Relaxed surfaces of Ta3C2In2 (P-3m1)

Miller indices refer to the conventional cell with roughly a = 3.1 Å, c = 12.7 Å. A slab's termination, or an adsorbate's site, needn't be the most stable one. Unless it was free, the lattice is the bulk crystal's, which may come from another functional.

A (0001) slab with CO added as an adsorbate (C7In6OTa9), relaxed in RPBE with the first 15 atoms held:
23
Lattice="0 5.5326 0 -4.7914 2.7663 0 0 0 24.7842" pbc="T T F"
In 0 0 6.076
In -1.597 2.766 6.076
In -3.194 5.533 6.076
Ta -3.194 1.844 8.634
Ta 0 1.844 8.634
Ta -1.597 4.611 8.634
C -1.597 0.922 9.824
C -3.194 3.688 9.824
C 0 3.688 9.824
Ta 0 0 11.142
Ta -1.597 2.766 11.142
Ta -3.194 5.533 11.142
C -3.194 1.844 12.46
C 0 1.844 12.46
C -1.597 4.611 12.46
Ta -1.597 0.922 13.659
Ta -3.194 3.688 13.659
Ta 0 3.689 13.659
In 0 0 16.212
In -1.597 2.766 16.212
In -3.194 5.532 16.208
C -2.994 2.093 21.135
O -3.339 2.991 21.748

A (0001) slab with CO added as an adsorbate (C7In6OTa9), relaxed in RPBE with the first 15 atoms held:
23
Lattice="0 5.5326 0 -4.7914 2.7663 0 0 0 24.7842" pbc="T T F"
In 0 0 6.076
In -1.597 2.766 6.076
In -3.194 5.533 6.076
Ta -3.194 1.844 8.634
Ta 0 1.844 8.634
Ta -1.597 4.611 8.634
C -1.597 0.922 9.824
C -3.194 3.688 9.824
C 0 3.688 9.824
Ta 0 0 11.142
Ta -1.597 2.766 11.142
Ta -3.194 5.533 11.142
C -3.194 1.844 12.46
C 0 1.844 12.46
C -1.597 4.611 12.46
Ta -3.193 3.676 13.647
Ta -4.78 6.46 13.647
Ta -1.607 0.928 13.654
In -0.081 0.047 16.085
In -1.549 2.824 16.211
In -3.22 5.462 16.209
C -2.672 7.07 18.031
O -2.697 7.084 19.201
